Relaxed structures: amorphous SiO2/HfO2 with an oxide layer of 75% Y and 25% Ce

Each slab has the added oxide between SiO2 below and HfO2 above. Learned potentials melted, quenched and relaxed it. DFT then relaxed only its middle, for up to 12 steps.

A slab (Ce2Hf24O109Si24Y6), relaxed in r2SCAN:
165
Lattice="10.5 0 0 0 10.5 0 0 0 29" pbc="T T F"
O 7.487 4.775 5.06
O 4.785 4.361 5.17
O 6.222 2.207 5.332
O 2.153 3.563 5.529
O 9.976 4.324 5.494
O 9.567 6.902 5.526
Si 6.265 3.812 5.619
O 1.538 8.068 5.746
O 0.274 1.742 5.819
Si 8.825 5.439 5.823
O 9.984 9.557 5.915
O 6.051 10.086 5.893
O 8.296 1.01 5.986
Si 0.625 3.317 6.064
Si 3.409 4.463 6.053
O 2.889 5.972 6.074
O 4.306 8.141 6.149
Si 6.728 1.001 6.316
Si 10.488 8.053 6.263
Si 9.77 0.587 6.407
Si 2.859 7.511 6.514
Si 5.507 8.925 6.896
O 6.395 3.799 7.239
O 8.242 5.737 7.31
O 6.797 7.999 7.334
O 0.604 3.731 7.618
O 3.838 4.085 7.587
O 6.477 1.127 7.944
O 0.049 7.833 7.915
O 9.853 0.628 8.014
Si 7.15 6.618 8.127
O 2.609 7.785 8.098
Si 5.287 4.387 8.248
O 4.895 9.647 8.214
O 5.663 5.964 8.315
O 1.508 9.925 8.722
Si 1.305 8.297 8.855
Si 5.895 0.103 9.08
Si 0.412 0.471 9.198
Si 0.633 3.694 9.259
O 7.712 7.012 9.557
O 0.947 2.024 9.673
O 5.264 3.81 9.727
O 6.926 9.602 9.772
O 9.609 3.885 9.865
O 1.8 4.426 10.054
O 5.275 1.122 10.176
O 1.176 7.801 10.354
Si 7.375 8.245 10.581
Si 5.7 2.587 10.733
O 0.093 0.126 10.752
O 7.327 2.695 10.829
Si 8.772 3.366 11.196
Si 0.646 1.526 11.428
O 8.67 8.594 11.366
O 6.119 7.718 11.507
Ce 3.383 4.933 11.71
O 9.789 2.262 11.836
O 4.693 2.966 11.927
Si 1.482 7.889 11.965
O 2.996 8.558 12.092
O 1.885 1.672 12.336
O 8.53 4.403 12.39
O 1.789 6.326 12.449
O 0.456 8.651 12.885
Si 6.045 7.267 13.078
O 5.264 5.836 13.19
Y 8.862 9.351 13.309
O 2.901 4.219 13.484
Si 3.484 8.841 13.619
O 7.145 0.295 13.731
Y 3.671 2.043 13.753
O 7.469 7.566 13.791
O 5.03 8.299 13.892
Si 8.755 4.114 14.016
O 3.743 10.387 13.956
O 8.544 2.514 14.337
O 5.858 2.641 14.35
O 10.139 4.801 14.447
Si 7.152 1.671 14.588
Y 1.638 5.71 14.719
O 2.531 8.02 14.652
O 7.586 4.874 14.836
O 9.532 8.834 15.284
Ce 5.408 4.785 15.465
Y 8.591 6.826 15.641
Y 5.48 9.854 15.674
O 3.541 2.771 15.803
O 3.501 5.715 16.035
O 6.945 1.066 16.093
Y 1.031 8.796 16.065
O 0.331 6.708 16.312
O 6.446 6.562 16.378
O 3.608 10.423 16.579
Hf 3.342 1.657 17.394
O 1.404 2.255 17.831
O 5.997 9.734 17.752
O 1.107 10.098 17.801
O 8.734 2.325 17.929
O 5.248 4.762 17.885
O 8.604 7.509 17.88
O 5.255 2.01 18
O 1.571 4.971 18.028
O 8.676 5.098 18.009
Hf 3.395 6.002 18.071
O 8.765 10.289 18.067
Hf 7.076 1.056 18.193
O 2.095 7.584 18.209
Hf 10.414 6.264 18.329
Hf 10.319 1.132 18.427
Hf 6.832 6.35 18.402
O 4.853 7.298 18.618
O 3.347 2.52 19.461
Hf 5.182 3.48 19.514
Hf 1.624 3.589 19.516
Hf 8.65 3.682 19.505
Hf 8.676 8.893 19.488
Hf 5.319 9.04 19.5
Hf 1.607 9.078 19.479
O 10.437 7.793 19.646
O 6.973 2.497 19.735
O 6.988 7.786 19.821
O 10.385 2.514 19.897
O 3.437 5.036 19.918
O 3.453 9.895 19.864
O 6.888 5.002 19.965
O 10.405 5.032 19.99
O 6.947 10.335 19.995
O 10.453 10.316 20.038
O 1.683 3.849 21.643
O 5.185 3.846 21.641
O 8.68 3.848 21.64
O 1.687 9.099 21.647
O 5.181 9.097 21.641
O 8.682 9.097 21.643
O 1.683 1.127 21.839
O 5.181 1.125 21.84
O 8.682 1.124 21.837
O 1.683 6.377 21.837
O 5.183 6.374 21.835
O 8.683 6.376 21.838
Hf 3.432 0.012 22.129
Hf 6.93 0.012 22.125
Hf 10.432 0.014 22.128
Hf 3.433 5.262 22.123
Hf 6.932 5.262 22.124
Hf 10.432 5.264 22.125
Hf 1.682 2.6 23.227
Hf 5.182 2.6 23.228
Hf 8.681 2.6 23.225
Hf 1.684 7.848 23.229
Hf 5.183 7.849 23.225
Hf 8.683 7.849 23.228
O 6.932 1.454 23.65
O 3.433 3.895 23.599
O 6.932 3.897 23.602
O 10.429 3.896 23.599
O 6.933 6.703 23.649
O 3.436 9.144 23.605
O 6.93 9.146 23.6
O 10.431 9.145 23.603
O 3.43 1.453 23.654
O 10.432 1.455 23.652
O 3.434 6.701 23.65
O 10.434 6.703 23.652

A slab (Ce2Hf24O109Si24Y6), relaxed in r2SCAN:
165
Lattice="10.5 0 0 0 10.5 0 0 0 29" pbc="T T F"
O 8.751 1.072 5.197
O 0.899 1.515 5.314
O 9.747 3.645 5.405
O 7.981 8.925 5.475
O 6.188 0.344 5.675
O 3.649 1.097 5.729
O 9.071 6.394 5.681
Si 9.928 2.061 5.785
Si 7.746 10.481 5.915
O 7.373 4.471 6.054
Si 8.949 4.845 6.186
Si 2.13 1.106 6.313
Si 8.864 7.868 6.356
O 10.311 8.581 6.436
Si 5.07 1.144 6.527
O 5.533 2.681 6.694
O 1.906 10.106 6.889
Si 6.373 3.944 7.204
O 9.815 1.931 7.414
O 2.064 2.247 7.446
O 8.029 0.079 7.52
O 5.334 5.141 7.545
Si 0.784 9.171 7.572
O 9.45 4.824 7.743
O 8.181 7.773 7.841
O 4.922 0.519 8.028
O 1.421 7.861 8.258
Si 9.256 0.728 8.353
O 7.304 3.575 8.498
O 10.433 10.126 8.585
O 3.167 4.187 8.694
Si 4.35 5.271 8.814
Si 2.384 2.801 8.909
O 3.718 6.763 8.893
Si 8.479 4.572 9.037
Si 7.9 7.529 9.417
Si 2.288 7.292 9.482
Si 4.593 0.818 9.602
O 7.8 5.918 9.562
O 3.294 1.753 9.71
O 1.004 2.929 9.691
O 8.756 1.254 9.782
O 6.551 8.264 9.819
O 5.254 4.937 10.081
O 9.246 3.98 10.327
O 1.668 6.008 10.261
O 5.769 1.576 10.418
O 9.1 7.948 10.474
O 2.357 8.436 10.601
O 4.258 10.032 10.572
Si 0.089 3.34 10.928
Si 8.933 1.123 11.381
Si 2.944 9.59 11.571
Si 5.088 4.926 11.673
Si 1.984 5.407 11.733
Y 5.656 8.369 11.688
O 9.378 10.174 11.789
Si 6.09 2.038 11.941
O 10.175 2.071 11.868
O 3.483 4.797 11.928
O 1.972 0.236 12.014
O 0.907 4.235 11.956
Si 9.074 8.597 11.981
O 7.63 1.628 12.169
O 5.882 3.614 12.187
O 5.736 6.263 12.266
O 7.571 8.439 12.623
O 3.752 8.867 12.796
O 1.745 6.494 12.871
O 5.221 1.265 13.069
O 10.098 8.082 13.08
Y 1.151 0.96 13.842
Y 7.161 6.576 14.089
Si 1.759 6.03 14.427
Si 4.573 1.357 14.59
O 3.064 1.913 14.567
O 1.847 4.462 14.673
O 5.672 8.019 14.704
O 9.89 0.116 14.815
O 5.713 4.919 14.808
O 1.883 9.476 14.793
O 3.175 6.62 15.043
Hf 3.712 8.6 14.967
Hf 10.381 8.715 15.024
O 4.795 10.372 15.18
O 0.666 6.79 15.303
O 8.362 5.374 15.41
O 8.462 8.077 15.368
O 8.388 2.452 15.532
O 5.391 2.342 15.613
Y 3.759 4.161 15.565
Y 6.949 9.57 15.587
Hf 7.111 3.955 15.852
O 3.785 8.254 17.157
O 0.04 8.355 17.183
Y 8.738 6.83 17.334
O 6.917 0.307 17.441
Ce 9.005 1.703 17.386
O 6.791 8.198 17.397
O 0.373 2.953 17.479
O 3.513 2.961 17.497
O 3.752 5.537 17.485
O 6.799 5.472 17.519
Ce 1.753 6.891 17.526
O 0.324 0.388 17.624
O 6.936 2.932 17.624
O 3.562 0.467 17.68
O 0.062 5.617 17.661
Hf 5.271 1.698 17.939
Hf 5.292 6.926 17.961
Hf 1.876 1.698 18.092
Hf 0.076 4.266 19.125
O 1.838 8.416 19.111
O 8.788 8.363 19.085
Hf 3.564 9.533 19.103
Hf 7.105 9.504 19.102
Hf 10.495 9.49 19.052
O 8.879 3.127 19.157
Hf 3.563 4.294 19.171
Hf 7.13 4.274 19.201
O 5.255 3.104 19.398
O 5.244 8.35 19.392
O 8.799 0.337 19.491
O 5.357 0.403 19.548
O 1.869 3.103 19.522
O 1.903 5.644 19.517
O 1.868 0.383 19.645
O 8.734 5.593 19.56
O 5.295 5.673 19.605
O 0.074 4.492 21.247
O 3.566 4.485 21.244
O 7.067 4.486 21.242
O 0.067 9.742 21.242
O 3.568 9.737 21.24
O 7.072 9.735 21.24
O 0.069 1.77 21.433
O 3.569 1.763 21.437
O 7.071 1.762 21.436
O 0.071 7.018 21.436
O 3.569 7.012 21.439
O 7.071 7.012 21.437
Hf 5.319 0.649 21.724
Hf 8.821 0.65 21.726
Hf 1.817 0.651 21.722
Hf 1.819 5.899 21.731
Hf 5.319 5.899 21.727
Hf 8.821 5.901 21.726
Hf 0.07 3.236 22.828
Hf 3.569 3.234 22.828
Hf 7.07 3.234 22.826
Hf 0.07 8.488 22.826
Hf 3.57 8.485 22.824
Hf 7.071 8.485 22.825
O 1.82 4.529 23.207
O 5.318 4.527 23.2
O 8.817 4.528 23.198
O 1.818 9.78 23.195
O 5.319 9.778 23.197
O 8.818 9.778 23.201
O 1.818 2.086 23.251
O 5.32 2.086 23.25
O 8.821 2.087 23.253
O 1.82 7.339 23.254
O 5.32 7.337 23.251
O 8.821 7.337 23.253

A slab (Ce2Hf24O109Si24Y6), relaxed in r2SCAN:
165
Lattice="10.5 0 0 0 10.5 0 0 0 30" pbc="T T F"
O 8.5 3.417 5.189
O 6.526 1.433 5.708
Si 7.221 2.867 6.109
O 3.839 0.305 6.277
O 5.876 3.805 6.322
Si 9.366 3.855 6.579
Si 5.399 0.698 6.674
O 9.153 5.465 6.731
O 0.466 3.497 6.799
O 6.089 9.77 6.942
O 1.533 9.385 7.128
Si 2.679 0.043 7.425
O 3.312 3.668 7.422
O 8.234 2.994 7.461
O 7.688 7.738 7.519
Si 4.943 3.433 7.633
O 1.906 1.447 7.657
Si 1.785 3.06 7.724
O 5.182 1.82 7.864
Si 8.811 6.591 7.852
O 10.291 7.312 8.044
Si 6.584 8.789 8.109
Si 1.046 8.331 8.307
O 5.242 8.067 8.732
O 5.672 4.279 8.812
O 2.461 7.602 8.751
O 3.459 9.999 8.771
O 8.081 5.749 9.049
O 1.367 3.552 9.22
O 7.314 9.8 9.158
Si 3.756 8.474 9.303
O 0.505 9.265 9.521
Si 6.914 4.824 9.721
O 7.697 3.634 10.534
Si 7.689 9.634 10.701
Si 1.301 3.812 10.821
O 6.403 5.83 10.92
O 7.929 8.044 10.904
O 3.747 8.326 10.921
Si 0.094 9.854 10.957
O 9.072 10.441 10.963
O 1.187 0.485 11.303
O 10.276 3.401 11.255
O 1.766 5.186 11.457
O 6.402 10.121 11.495
O 3.881 0.647 11.574
O 2.369 2.792 11.603
Si 8.856 4.043 11.628
O 8.962 5.697 11.652
Si 7.612 6.674 11.667
Si 2.431 1.213 12.043
O 0.044 8.676 12.066
Si 5.188 0.124 12.428
Si 3.745 8.089 12.54
O 4.147 6.625 13.002
O 8.376 3.746 13.144
Y 3.13 4.779 13.138
O 7.385 6.886 13.23
O 4.639 9.288 13.231
O 5.749 1.261 13.347
O 2.302 8.443 13.265
Si 0.682 8.326 13.495
O 2.262 1.144 13.636
Y 6.405 3.104 14.04
O 0.189 6.891 14.048
Ce 8.848 5.829 14.412
O 4.383 3.603 14.567
O 0.399 9.425 14.668
O 2.305 5.309 15.086
O 6.838 5.102 15.203
Ce 2.54 10.271 15.281
O 8.603 7.888 15.537
O 10.262 4.226 15.686
O 6.5 2.227 15.963
Si 1.296 4.525 16.081
O 6.72 9.959 16.198
O 3.923 0.747 16.277
O 2.228 8.31 16.396
Si 7.443 8.514 16.494
Y 4.221 2.82 16.624
O 1.893 3.075 16.557
O 6.248 7.367 16.593
Si 6.601 5.72 16.682
Y 3.347 6.616 16.695
Y 0.025 8.596 16.734
Si 6.849 0.963 16.877
O 0.97 0.202 17.126
Y 10.365 2.186 17.204
O 5.167 5.141 17.294
O 8.041 5.477 17.381
O 1.462 5.564 17.351
O 8.383 1.052 17.451
O 8.422 8.79 17.777
O 5.848 1.238 18.143
O 10.318 3.759 18.981
O 3.298 6.544 18.987
O 3.164 1.317 19.081
O 3.28 4.006 19.14
O 10.471 9.106 19.102
O 3.249 9.267 19.128
O 10.294 1.154 19.191
O 10.195 6.367 19.212
O 6.638 6.566 19.237
Hf 8.65 10.285 19.238
O 6.676 4.004 19.273
Hf 1.551 0.053 19.41
Hf 4.835 0.06 19.45
Hf 1.471 5.285 19.408
Hf 8.375 5.385 19.404
O 6.651 9.565 19.4
Hf 4.986 5.313 19.537
O 8.256 1.494 20.477
Hf 10.189 2.612 20.664
Hf 3.19 2.661 20.661
Hf 10.253 7.819 20.706
Hf 3.23 7.921 20.674
Hf 6.687 7.974 20.7
O 5.038 1.539 20.805
Hf 6.72 2.712 20.75
O 1.475 1.508 20.923
O 1.541 6.738 20.867
O 8.431 6.809 20.919
O 4.923 6.787 20.979
O 1.433 4.026 21.083
O 8.54 4.025 21.11
O 1.514 9.298 21.125
O 8.622 9.3 21.068
O 4.923 4.058 21.177
O 4.885 9.31 21.165
O 3.226 2.902 22.808
O 6.723 2.906 22.811
O 10.229 2.91 22.806
O 3.228 8.154 22.799
O 6.727 8.158 22.803
O 10.227 8.159 22.807
O 3.229 0.181 23.002
O 6.729 0.185 22.996
O 10.229 0.186 22.994
O 3.227 5.428 22.995
O 6.729 5.433 22.998
O 10.226 5.437 23.005
Hf 1.474 4.317 23.29
Hf 4.977 4.313 23.289
Hf 8.478 4.32 23.292
Hf 1.478 9.568 23.285
Hf 4.979 9.567 23.285
Hf 8.479 9.569 23.286
Hf 3.228 1.651 24.392
Hf 6.729 1.651 24.392
Hf 10.229 1.653 24.388
Hf 3.228 6.901 24.383
Hf 6.728 6.904 24.387
Hf 10.228 6.907 24.392
O 1.476 0.503 24.814
O 4.981 0.504 24.813
O 8.479 0.503 24.814
O 1.474 2.945 24.764
O 4.973 2.946 24.768
O 8.48 2.945 24.762
O 1.48 5.755 24.815
O 4.978 5.755 24.809
O 8.475 5.756 24.82
O 1.48 8.197 24.758
O 4.977 8.196 24.757
O 8.477 8.198 24.76

A slab (Ce2Hf24O109Si24Y6), relaxed in r2SCAN:
165
Lattice="10.5 0 0 0 10.5 0 0 0 29" pbc="T T F"
O 8.848 3.365 5.138
O 1.021 2.878 5.158
O 9.662 0.844 5.288
O 3.728 3.622 5.323
O 1.872 5.429 5.345
O 8.934 8.699 5.285
O 8.555 5.945 5.367
O 5.6 1.878 5.626
O 6.349 4.383 5.62
Si 10.038 2.383 5.678
Si 2.183 3.877 5.753
Si 7.954 4.515 5.884
O 3.03 7.819 5.972
Si 8.817 10.15 6.02
Si 5.149 3.364 6.071
Si 9.135 7.288 6.087
O 4.617 9.996 6.14
O 7.244 10.468 6.137
Si 1.817 6.752 6.3
O 0.26 7.228 6.264
Si 5.798 0.552 6.516
Si 4.233 8.568 6.807
O 5.679 7.827 7.002
O 10.024 2.492 7.306
O 2.139 3.711 7.374
O 8.223 7.359 7.445
O 8.171 4.303 7.499
O 9.385 9.998 7.521
O 4.959 3.397 7.699
O 2.187 6.271 7.811
O 5.723 0.973 8.098
Si 9.48 3.697 8.247
Si 6.803 7.678 8.171
O 3.749 8.803 8.321
O 1.15 9.013 8.319
O 0.044 4.913 8.35
Si 1.66 4.864 8.406
Si 10.202 9.527 8.802
Si 5.337 2.356 8.87
O 6.96 9.099 8.956
O 6.24 6.579 9.221
Si 2.44 8.806 9.314
O 9.218 3.117 9.712
O 10.379 0.303 9.773
O 6.536 2.951 9.792
O 9.644 8.346 9.769
O 4.103 2.218 9.933
O 2.125 4.649 9.933
O 2.894 10.026 10.343
O 1.955 7.66 10.351
Si 6.999 9.365 10.553
Si 6.354 6.633 10.839
O 5.513 9.858 10.988
O 8.048 10.491 11.065
Si 9.684 0.19 11.223
O 7.336 7.883 11.183
Si 9.508 3.046 11.3
Si 6.698 3.619 11.265
O 6.937 5.207 11.258
Si 3.997 2.436 11.539
Si 1.747 4.473 11.509
Ce 0.108 7.36 11.532
Si 3.994 10.059 11.514
O 0.129 4.179 11.607
O 4.97 6.855 11.656
O 10.068 1.643 11.819
O 8.049 3.142 12.01
O 2.666 3.222 12.018
O 5.327 3.233 12.074
O 10.181 9.541 12.237
O 3.921 1 12.282
O 1.99 5.706 12.488
O 3.684 8.934 12.664
Si 4.802 7.743 13.022
O 9.716 6.752 13.211
O 6.216 8.366 13.479
O 4.138 7.012 14.292
Y 9.268 9.707 14.338
O 9.99 1.043 14.535
Y 2.749 5.236 14.612
O 0.592 4.566 14.947
O 0.365 8.446 14.91
Y 2.637 8.838 15.209
O 4.66 9.888 15.258
Y 0.89 2.22 15.351
O 3.053 3.212 15.396
Ce 10.167 6.423 15.457
Hf 6.299 8.765 15.462
O 7.493 10.275 15.713
Y 4.346 1.47 15.82
O 7.833 7.328 15.841
O 2.273 0.42 15.86
O 2.016 6.838 15.893
O 6.074 1.981 17.367
O 0.849 1.87 17.542
O 6.091 8.681 17.487
O 8.752 5.293 17.584
O 0.841 5.483 17.64
O 3.4 8.846 17.596
O 8.618 1.902 17.692
O 6.247 5.303 17.654
O 3.511 5.485 17.738
O 0.942 8.858 17.675
O 3.493 1.727 17.792
O 8.65 8.908 17.835
Hf 7.506 0.148 17.864
Hf 7.453 7.031 17.929
Hf 2.084 0.101 18.003
Hf 7.377 3.615 18.034
Y 2.217 3.687 17.976
Hf 2.125 7.087 18.041
O 5.957 0.091 19.205
Hf 10.036 1.904 19.208
Hf 4.851 5.374 19.223
Hf 10.057 5.358 19.226
Hf 4.769 8.823 19.167
Hf 10.073 8.876 19.241
Hf 4.845 1.848 19.265
O 5.956 7.127 19.411
O 0.666 0.169 19.453
O 6 3.549 19.474
O 0.635 3.617 19.482
O 0.691 7.122 19.523
O 8.647 0.186 19.643
O 8.623 3.638 19.649
O 8.666 7.042 19.618
O 3.42 0.041 19.668
O 3.521 3.6 19.702
O 3.434 7.163 19.68
O 9.821 1.863 21.334
O 9.821 5.358 21.338
O 9.822 8.864 21.336
O 4.574 1.866 21.354
O 4.572 5.365 21.353
O 4.574 8.86 21.352
O 2.046 1.863 21.541
O 7.293 1.86 21.538
O 2.047 5.359 21.544
O 7.292 5.361 21.532
O 2.048 8.864 21.543
O 7.293 8.86 21.529
Hf 3.162 0.113 21.836
Hf 8.41 0.11 21.815
Hf 3.164 3.61 21.839
Hf 8.41 3.611 21.816
Hf 3.165 7.112 21.837
Hf 8.412 7.11 21.816
Hf 0.569 1.86 22.924
Hf 5.829 1.859 22.936
Hf 0.573 5.358 22.926
Hf 5.829 5.36 22.933
Hf 0.573 8.861 22.924
Hf 5.831 8.858 22.931
O 4.533 0.113 23.308
O 6.977 0.104 23.349
O 9.777 0.116 23.29
O 4.535 3.614 23.313
O 6.977 3.611 23.349
O 9.779 3.61 23.291
O 4.533 7.112 23.312
O 6.978 7.11 23.347
O 9.78 7.111 23.291
O 1.718 0.111 23.357
O 1.721 3.608 23.36
O 1.72 7.11 23.353

A slab (Ce2Hf24O109Si24Y6), relaxed in r2SCAN:
165
Lattice="10.5 0 0 0 10.5 0 0 0 30" pbc="T T F"
O 0.058 4.29 5.496
O 0.013 8.662 5.488
O 9.067 2.102 5.605
O 8.322 10.027 5.567
O 1.52 6.485 5.739
O 8.272 7.332 5.762
O 2.578 8.879 5.828
O 6.614 1.457 5.886
O 2.605 4.09 5.861
O 8.034 4.657 5.958
Si 9.034 8.709 6.138
Si 8.101 0.973 6.241
Si 9.26 3.594 6.165
Si 1.323 4.971 6.236
Si 1.286 8.006 6.216
O 4.25 2.17 6.345
O 4.821 10.1 6.251
O 4.728 7.453 6.382
Si 5.319 1.043 6.741
O 4.949 4.838 6.684
Si 3.943 8.838 6.678
Si 3.852 3.66 6.774
Si 8.076 6.075 6.765
Si 5.199 6.271 7.388
O 6.773 6.34 7.649
O 9.481 3.463 7.782
O 9.29 6.03 7.847
O 1.049 8.034 7.829
O 9.126 8.83 7.762
O 8.233 0.871 7.864
O 1.112 4.947 7.864
O 5.707 0.946 8.332
O 3.523 3.583 8.334
O 3.565 8.89 8.257
Si 10.117 4.784 8.486
O 4.507 6.543 8.836
Si 10.39 8.672 8.765
Si 7.152 0.854 9.083
O 1.491 1.993 9.11
O 0.413 10.093 9.285
Si 3.76 7.81 9.517
Si 2.692 3.091 9.637
O 7.371 2.328 9.887
Si 0.622 0.994 10.017
O 9.726 4.274 9.972
O 9.901 7.786 10.03
O 7.32 10.118 10.033
O 2.4 7.153 10.167
O 9.711 1.639 10.413
O 2.067 4.441 10.428
Si 8.815 2.952 10.454
O 3.741 2.366 10.602
O 4.689 8.36 10.724
Si 2.038 5.909 11.176
O 8.282 6.048 11.179
O 1.363 0.826 11.415
Y 6.868 8.612 11.352
Si 9.606 7.05 11.453
O 0.516 6.253 11.807
O 8.456 3.448 11.956
Y 5.104 1.826 12.053
O 6.209 4.642 12.204
Si 7.808 4.908 12.284
O 3.119 5.907 12.405
O 8.857 8.067 12.486
O 5.809 10.124 12.505
O 2.056 9.12 12.694
Si 1.904 0.215 12.767
O 3.417 0.785 13.071
Ce 4.162 8.87 13.145
Hf 4.715 5.185 13.441
O 5.72 7.167 13.375
O 4.301 3.244 13.466
O 8.351 5.466 13.701
O 1.133 0.755 14.072
Y 2.642 2.501 14.741
Ce 7.651 7.261 14.712
O 0.753 3.634 14.775
O 3.268 4.971 15.153
O 6.012 4.973 15.222
O 2.301 7.694 15.223
O 4.231 9.399 15.228
Y 1.157 5.823 15.332
O 9.907 7.666 15.44
O 7.385 9.089 15.355
O 6.439 2.272 15.643
Y 0.634 10.103 15.842
O 9.399 0.996 15.929
Si 6.842 3.764 16.078
Hf 10.127 2.817 16.242
O 8.453 3.929 16.184
Si 3.434 8.359 16.181
Y 7.285 0.453 16.513
O 1.534 1.571 16.558
O 4.444 7.193 16.74
Hf 4.381 5.122 16.785
Si 9.79 7.62 17.067
O 3.746 3.116 17.284
O 1.122 4.307 17.259
O 2.533 9.272 17.269
O 0.631 6.748 17.395
O 6.088 4.17 17.515
O 8.391 6.948 17.518
O 10.1 9.117 17.661
O 5.427 10.443 17.686
Hf 1.936 2.694 18.229
O 10.285 2.29 18.329
O 7.335 2.067 18.374
O 3.212 5.574 18.396
Hf 5.252 2.33 18.715
O 7.875 9.656 18.796
O 9.535 4.782 18.99
Hf 0.9 5.619 19.032
O 3.233 1.336 19.122
Hf 5.947 9.385 19.196
Hf 2.729 9.938 19.188
O 4.075 8.466 19.366
Hf 8.726 2.831 19.491
Hf 8.103 6.163 19.494
O 6.191 7.019 19.504
Hf 9.571 9.323 19.698
Hf 4.162 6.525 19.79
O 9.866 7.405 19.777
O 1.687 3.923 19.908
O 0.859 10.34 19.885
O 5.031 3.708 20.008
O 5.753 0.639 20.116
O 7.51 4.336 20.337
O 2.118 6.837 20.375
O 8.166 1.649 21.087
O 0.12 2.189 21.313
O 3.056 9.889 21.299
O 10.445 5.469 21.466
O 8.111 6.509 21.521
O 4.694 5.723 21.638
O 8.283 9.34 21.577
O 5.598 9.097 21.719
Hf 1.487 0.547 21.919
Hf 1.202 3.892 21.883
Hf 6.186 4.205 21.904
Hf 6.628 0.443 21.986
O 5.491 2.283 22.059
Hf 1.094 7.154 22.141
O 0.636 9.123 22.255
O 2.514 2.443 22.41
Hf 6.765 7.626 22.666
Hf 9.185 2.128 22.829
O 2.13 5.349 22.89
O 7.819 3.623 22.951
Hf 8.974 5.436 23.046
Hf 3.973 9.263 23.122
O 2.677 7.676 23.348
Hf 9.358 9.406 23.288
O 0.006 0.678 23.439
O 6.696 5.699 23.353
O 8.008 0.584 23.495
Hf 4.1 2.033 23.492
O 10.282 3.816 23.472
Hf 3.984 5.936 23.453
O 10.057 7.096 23.532
O 5.292 0.344 23.612
O 2.779 0.325 23.652
O 5.062 7.649 23.886
O 4.431 3.983 23.967
O 7.824 8.384 24.059

A slab (Ce2Hf24O109Si24Y6), relaxed in r2SCAN:
165
Lattice="10.5 0 0 0 10.5 0 0 0 29" pbc="T T F"
O 4.976 3.59 5.122
O 7.311 4.863 5.174
O 5.118 6.359 5.182
O 6.064 8.851 5.234
O 5.819 0.955 5.323
O 8.697 2.614 5.428
O 8.28 0.032 5.455
O 0.345 1.408 5.501
O 3.318 1.573 5.601
Si 5.746 4.946 5.638
O 3.46 8.271 5.837
Si 4.845 2.131 5.874
O 9.864 5.05 5.932
Si 5.002 7.804 5.912
Si 6.719 10.214 5.859
Si 9.296 1.217 6.004
Si 8.514 4.124 5.986
Si 1.825 1.175 6.178
O 1.703 10.051 6.184
O 1.164 7.209 6.389
Si 2.095 8.552 6.664
Si 0.31 5.913 6.963
O 5.679 4.941 7.271
O 5.481 2.404 7.384
O 1.847 2.175 7.466
O 7.958 3.794 7.482
O 5.318 7.782 7.512
O 6.62 9.999 7.496
O 9.252 0.925 7.634
O 1.253 4.799 7.696
Si 6.4 3.652 7.955
O 9.771 6.56 7.989
O 2.117 8.838 8.263
Si 1.799 3.466 8.445
Si 5.643 9.071 8.445
O 8.858 8.914 8.663
O 4.357 10.012 8.763
Si 8.929 0.021 8.977
O 3.226 3.917 9.062
Si 9.653 7.573 9.263
Si 2.934 9.638 9.429
O 6.376 3.774 9.56
O 0.972 2.872 9.718
O 6.187 8.561 9.839
O 7.647 0.196 10.012
O 10.175 0.395 9.95
O 2.479 0.61 9.974
O 0.611 7.706 9.977
O 8.822 6.944 10.476
Si 3.169 4.475 10.601
O 2.985 8.506 10.649
Si 1.866 1.929 10.711
O 2.181 5.757 10.671
Si 6.732 9.666 10.918
Si 1.79 7.322 11.015
Si 6.103 4.404 11.052
O 4.569 4.954 11.118
O 6.774 5.854 11.288
O 2.798 3.078 11.447
Si 10.242 0.346 11.575
Si 7.811 6.985 11.719
O 5.58 10.443 11.7
O 1.073 1.317 11.977
O 7.37 8.56 11.958
O 10.403 9.383 12.09
O 6.352 3.295 12.158
O 9.079 1.251 12.253
O 1.783 7.441 12.614
Y 4.079 8.517 13.043
Y 5.85 1.542 13.225
O 8.25 6.532 13.201
Si 9.28 1.461 13.873
Y 0.721 8.889 14.036
O 2.722 9.731 14.132
O 3.981 1.75 14.263
Y 1.82 2.065 14.284
O 9.867 2.934 14.274
O 4.01 6.777 14.338
O 5.458 9.614 14.315
O 0.009 0.535 14.411
O 7.798 1.094 14.388
Si 8.531 7.032 14.72
O 9.146 8.518 14.671
O 9.611 5.951 15.227
Y 7.333 9.651 15.321
Hf 2.643 6.034 15.417
O 1.803 4.131 15.461
Y 4.013 0.076 15.718
O 7.243 7.276 15.72
O 1.487 7.527 15.892
Ce 9.468 4.096 16.11
O 7.548 3.446 16.249
O 2.092 1.224 16.272
O 6.063 0.587 16.458
O 2.957 5.907 17.407
O 4.289 3.436 17.598
O 7.959 9.238 17.608
O 0.005 2.207 17.691
O 8.151 5.612 17.677
Ce 2.062 3.659 17.774
O 5.579 5.825 17.814
Hf 6.953 7.327 17.819
O 0.177 9.154 17.79
Hf 1.328 0.412 17.932
Hf 6.595 4.034 17.902
O 0.362 5.606 17.868
O 5.435 8.895 17.857
Hf 1.441 7.448 18.011
O 2.747 9.413 17.953
Hf 6.575 0.19 18.273
O 6.266 2.144 18.563
O 2.653 1.587 18.87
O 8.258 3.754 19.168
Hf 9.455 5.605 19.333
Hf 4.186 5.705 19.322
Hf 9.34 9.169 19.305
O 8.276 0.506 19.412
Hf 4.411 2.391 19.406
O 8.227 7.425 19.42
Hf 4.147 8.927 19.4
Hf 9.488 2.215 19.459
O 2.882 7.327 19.495
O 2.949 4.11 19.653
O 5.106 0.304 19.773
O 0.285 0.411 19.806
O 0.213 7.442 19.768
O 0.179 3.897 19.903
O 5.542 4.144 19.895
O 5.45 7.392 19.887
O 4.298 2.193 21.516
O 9.549 2.189 21.515
O 4.301 5.686 21.511
O 9.548 5.691 21.511
O 4.298 9.202 21.508
O 9.547 9.201 21.507
O 1.574 2.191 21.715
O 6.824 2.188 21.705
O 1.571 5.688 21.708
O 6.822 5.684 21.712
O 1.571 9.192 21.705
O 6.821 9.187 21.708
Hf 0.455 0.441 22
Hf 5.705 0.438 21.997
Hf 0.457 3.938 22.003
Hf 5.706 3.934 22.002
Hf 0.459 7.441 21.995
Hf 5.711 7.436 21.998
Hf 3.042 2.189 23.102
Hf 8.289 2.185 23.098
Hf 3.043 5.688 23.094
Hf 8.294 5.685 23.096
Hf 3.042 9.193 23.092
Hf 8.294 9.19 23.094
O 1.889 0.438 23.526
O 4.332 0.441 23.471
O 7.138 0.438 23.523
O 9.581 0.437 23.472
O 1.893 3.942 23.529
O 4.333 3.94 23.474
O 7.141 3.933 23.527
O 9.581 3.94 23.471
O 1.896 7.441 23.517
O 4.335 7.442 23.464
O 7.146 7.436 23.523
O 9.585 7.442 23.464
